Relaxed structures: Fm-3m ScS(100) on Fm-3m ZrO2(111)

5 cells of ScS(100) on 6 of ZrO2(111), with [011] along [10-1]; the film is strained by +1.4% and −2.4% in the plane and +0.4% along its normal. The learned potential PET-MAD placed the film on the substrate, for up to three pairs of terminations. DFT then relaxed up to 6 Å on each side of the interface, with the rest of the substrate held and the rest of the film rigid, and the same atoms of each slab alone.

The interface (84 O, 25 S, 25 Sc and 42 Zr atoms), relaxed in r2SCAN+rVV10:
176
Lattice="3.5926 0 0 0 18.6677 0 0 0 46.08" pbc="T T F"
O 0.003 2.074 6.986
O 1.799 5.186 6.986
O 0.003 8.297 6.986
O 1.799 11.408 6.986
O 0.003 14.52 6.986
O 1.799 17.631 6.986
Zr 1.795 3.103 7.78
Zr 3.591 6.214 7.78
Zr 1.795 9.326 7.78
Zr 3.591 12.437 7.78
Zr 1.795 15.548 7.78
Zr 3.591 18.66 7.78
O 1.798 1.035 8.52
O 0.002 4.146 8.52
O 1.798 7.258 8.52
O 0.002 10.369 8.52
O 1.798 13.48 8.52
O 0.002 16.591 8.52
O 1.797 3.109 9.928
O 0.001 6.221 9.928
O 1.797 9.332 9.928
O 0.001 12.443 9.928
O 1.797 15.554 9.928
O 0.001 18.666 9.928
Zr 1.792 1.035 10.674
Zr 3.588 4.146 10.674
Zr 1.792 7.257 10.674
Zr 3.588 10.369 10.674
Zr 1.792 13.48 10.674
Zr 3.588 16.591 10.674
O 0.001 2.072 11.402
O 1.797 5.184 11.402
O 0.001 8.295 11.402
O 1.797 11.406 11.402
O 0.001 14.518 11.402
O 1.797 17.629 11.402
O 1.796 1.037 12.872
O 0 4.148 12.872
O 1.796 7.26 12.872
O 0 10.371 12.872
O 1.796 13.482 12.872
O 0 16.593 12.872
Zr 0 2.074 13.606
Zr 1.796 5.186 13.606
Zr 0 8.297 13.606
Zr 1.796 11.408 13.606
Zr 0 14.519 13.606
Zr 1.796 17.631 13.606
O 0 0 14.339
O 1.796 3.111 14.339
O 0 6.223 14.339
O 1.796 9.334 14.339
O 0 12.445 14.339
O 1.796 15.556 14.339
O 0 2.074 15.806
O 1.796 5.186 15.806
O 0 8.297 15.806
O 1.796 11.408 15.806
O 0 14.519 15.806
O 1.796 17.631 15.806
Zr 0 0 16.539
Zr 1.796 3.111 16.539
Zr 0 6.223 16.539
Zr 1.796 9.334 16.539
Zr 0 12.445 16.539
Zr 1.796 15.556 16.539
O 1.796 1.037 17.272
O 0 4.148 17.272
O 1.796 7.26 17.272
O 0 10.371 17.272
O 1.796 13.482 17.272
O 0 16.593 17.272
O 0 0 18.739
O 1.796 3.111 18.739
O 0 6.223 18.739
O 1.796 9.334 18.739
O 0 12.445 18.739
O 1.796 15.556 18.739
Zr 1.796 1.037 19.472
Zr 0 4.148 19.472
Zr 1.796 7.26 19.472
Zr 0 10.371 19.472
Zr 1.796 13.482 19.472
Zr 0 16.593 19.472
O 0 2.074 20.206
O 1.796 5.186 20.206
O 0 8.297 20.206
O 1.796 11.408 20.206
O 0 14.519 20.206
O 1.796 17.631 20.206
O 1.762 1.014 21.637
O 1.815 7.204 21.641
O 1.777 13.369 21.635
O 3.573 4.286 21.73
O 3.579 16.627 21.657
O 0.036 10.485 21.802
Zr 3.553 2.072 22.346
Zr 0.075 8.306 22.403
Zr 0.004 14.573 22.406
Zr 1.765 17.572 22.382
Zr 1.79 5.197 22.464
Zr 1.823 11.473 22.464
O 1.748 3.11 23.038
O 1.802 15.445 22.985
O 3.538 0.012 23.085
O 1.914 9.191 23.161
O 3.582 6.387 23.334
O 3.532 12.684 23.369
O 3.503 2.138 24.423
O 1.669 17.448 24.495
O 1.643 11.267 24.563
O 1.725 5.031 24.73
O 0.209 8.529 24.817
O 0.037 15.036 24.873
Zr 3.516 0.079 25.161
Zr 1.711 2.993 25.251
Zr 0.383 6.454 25.445
Zr 2.046 9.408 25.386
Zr 0.061 12.569 25.45
Zr 1.893 15.72 25.644
O 1.704 0.96 25.789
O 1.849 13.515 25.923
O 2.122 7.228 26.181
O 3.28 10.718 26.445
O 3.356 3.368 26.494
O 3.231 17.273 26.52
S 1.144 8.74 28.434
S 1.281 15.893 28.404
Sc 3.092 3.064 28.471
S 1.209 4.982 28.505
S 1.256 1.111 28.593
Sc 2.882 6.876 28.55
Sc 2.997 10.595 28.568
S 1.214 12.373 28.575
Sc 3.063 17.848 28.554
Sc 3.031 14.117 28.838
S 3.023 3.043 31.138
Sc 1.205 4.977 31.109
S 3.005 6.795 31.143
Sc 1.211 8.624 31.088
Sc 1.243 16.061 31.11
Sc 1.237 1.115 31.173
S 3.013 10.494 31.179
Sc 1.215 12.38 31.169
S 3.036 17.93 31.155
S 3.028 14.223 31.266
S 1.23 1.162 33.766
Sc 3.026 3.029 33.766
S 1.23 4.896 33.766
Sc 3.026 6.762 33.766
S 1.23 8.629 33.766
Sc 3.026 10.496 33.766
S 1.23 12.363 33.766
Sc 3.026 14.229 33.766
S 1.23 16.096 33.766
Sc 3.026 17.963 33.766
S 3.025 3.023 36.311
S 3.025 6.757 36.311
S 3.025 10.49 36.311
S 3.025 14.224 36.311
S 3.025 17.957 36.311
Sc 1.23 1.157 36.396
Sc 1.23 4.891 36.396
Sc 1.23 8.624 36.396
Sc 1.23 12.358 36.396
Sc 1.23 16.092 36.396
Sc 3.025 3.023 38.775
Sc 3.025 6.756 38.775
Sc 3.025 10.49 38.775
Sc 3.025 14.223 38.775
Sc 3.025 17.957 38.775
S 1.229 1.156 39.086
S 1.229 4.89 39.086
S 1.229 8.623 39.086
S 1.229 12.357 39.086
S 1.229 16.09 39.086

The strained slab of Fm-3m ScS(100) alone (25 S and 25 Sc atoms), relaxed in r2SCAN+rVV10:
50
Lattice="3.5926 0 0 0 18.6677 0 0 0 24" pbc="T T F"
S 1.056 1.2 6.634
S 1.056 4.933 6.634
S 1.056 8.667 6.634
S 1.056 12.401 6.634
S 1.056 16.134 6.634
Sc 2.852 3.066 6.992
Sc 2.852 6.8 6.992
Sc 2.852 10.534 6.991
Sc 2.852 14.267 6.991
Sc 2.852 18.001 6.991
Sc 1.056 1.2 9.321
Sc 1.056 4.934 9.321
Sc 1.056 8.667 9.321
Sc 1.056 12.401 9.321
Sc 1.056 16.135 9.321
S 2.853 3.067 9.457
S 2.853 6.801 9.457
S 2.853 10.534 9.457
S 2.852 14.268 9.457
S 2.852 18.002 9.457
S 1.056 1.203 12.005
Sc 2.852 3.07 12.005
S 1.056 4.937 12.005
Sc 2.852 6.804 12.005
S 1.056 8.67 12.005
Sc 2.852 10.537 12.005
S 1.056 12.404 12.005
Sc 2.852 14.271 12.005
S 1.056 16.137 12.005
Sc 2.852 18.004 12.005
Sc 1.057 1.199 14.635
S 2.851 3.065 14.55
Sc 1.057 4.932 14.635
S 2.851 6.798 14.55
Sc 1.057 8.666 14.635
S 2.851 10.532 14.55
Sc 1.057 12.399 14.635
S 2.851 14.265 14.55
Sc 1.057 16.133 14.635
S 2.851 17.999 14.55
Sc 2.852 3.064 17.014
Sc 2.852 6.798 17.014
Sc 2.852 10.531 17.014
Sc 2.852 14.265 17.014
Sc 2.852 17.998 17.014
S 1.055 1.197 17.325
S 1.055 4.931 17.325
S 1.055 8.665 17.325
S 1.055 12.398 17.325
S 1.055 16.132 17.325
